Relaxed point defects in BaHf4S8 (R-3m)

Each is one defect in a periodic cell, named by the atoms that it adds and removes. Nearby atoms may have rearranged, and its site needn't be the most stable one. Unless it was free, the lattice is the bulk crystal's, which may come from another functional.

One Hf vacancy (Ba4Hf15S32), relaxed in r2SCAN+rVV10:
51
Lattice="-7.2022 -4.1582 7.5263 0 8.3164 7.5263 -7.2022 4.1582 -7.5263" pbc="T T T"
S -9.02 3.109 -5.253
S -5.385 3.109 -5.253
S -7.202 6.257 -5.253
Hf -3.601 2.079 -3.763
S -7.202 4.158 -2.318
Ba -7.202 0 0
Ba 0 0 0
Ba -3.601 6.237 0
S -9.026 -1.046 2.302
S -5.378 -1.046 2.302
S -7.202 2.049 2.284
S -10.807 2.077 2.292
S -3.598 2.077 2.292
S -12.621 5.181 2.302
S -9.029 5.213 2.284
S -5.375 5.213 2.284
S -1.783 5.181 2.302
S -10.797 8.34 2.302
S -7.202 8.321 2.292
S -3.607 8.34 2.302
Hf -7.202 -2.067 3.765
Hf -3.601 -2.079 3.763
Hf -12.593 1.046 3.761
Hf -1.811 1.046 3.761
Hf -8.943 1.143 3.763
Hf -5.461 1.143 3.763
Hf -10.684 4.158 3.763
Hf -3.72 4.158 3.763
Hf 0 4.158 3.763
Hf -8.943 7.174 3.763
Hf -5.461 7.174 3.763
Hf -12.593 7.271 3.765
Hf -1.811 7.271 3.765
Hf -7.202 10.383 3.761
S -10.797 -0.024 5.225
S -7.202 -0.004 5.234
S -3.607 -0.024 5.225
S -12.621 3.136 5.225
S -9.029 3.103 5.242
S -5.375 3.103 5.242
S -1.783 3.136 5.225
S -10.807 6.239 5.234
S -3.598 6.239 5.234
S -7.202 6.268 5.242
S -9.026 9.363 5.225
S -5.378 9.363 5.225
Ba -3.601 2.079 7.526
S -7.202 4.158 9.844
S -7.202 2.06 12.78
S -9.02 5.208 12.78
S -5.385 5.208 12.78

One S vacancy (Ba4Hf16S31), relaxed in r2SCAN+rVV10:
51
Lattice="-7.2022 -4.1582 7.5263 0 8.3164 7.5263 -7.2022 4.1582 -7.5263" pbc="T T T"
S -9.056 3.088 -5.297
S -5.348 3.088 -5.297
S -7.202 6.299 -5.297
Hf -7.202 2.122 -3.82
Hf -3.604 2.081 -3.765
Hf -8.966 5.176 -3.82
Hf -5.439 5.176 -3.82
Ba -7.202 -0.002 0.006
Ba -3.599 6.238 0.006
S -9.014 -1.05 2.286
S -5.391 -1.05 2.286
S -10.827 2.066 2.289
S -7.202 2.098 2.282
S -3.578 2.066 2.289
S -12.618 5.193 2.286
S -8.986 5.188 2.282
S -5.418 5.188 2.282
S -1.786 5.193 2.286
S -10.807 8.331 2.286
S -7.202 8.344 2.289
S -3.598 8.331 2.286
Hf -7.202 -2.072 3.786
Hf -3.598 -2.077 3.761
Hf -9.009 1.046 3.77
Hf -5.396 1.046 3.77
Hf -10.801 4.15 3.77
Hf -3.604 4.15 3.77
Hf -7.202 4.158 3.772
Hf 0 4.155 3.761
Hf -12.598 7.273 3.786
Hf -8.994 7.279 3.77
Hf -5.41 7.279 3.77
Hf -1.806 7.273 3.786
S -10.874 -0.014 5.241
S -7.202 0.008 5.248
S -3.531 -0.014 5.241
S -12.651 3.065 5.241
S -1.753 3.065 5.241
S -10.797 6.234 5.248
S -3.608 6.234 5.248
S -8.98 9.424 5.241
S -5.425 9.424 5.241
S -8.986 3.128 5.265
S -5.418 3.128 5.265
S -7.202 6.218 5.265
Ba -3.603 2.08 7.532
S -7.202 4.158 9.85
S -7.202 2.044 12.795
S -9.033 5.215 12.795
S -5.371 5.215 12.795
Ba -7.202 4.158 15.046
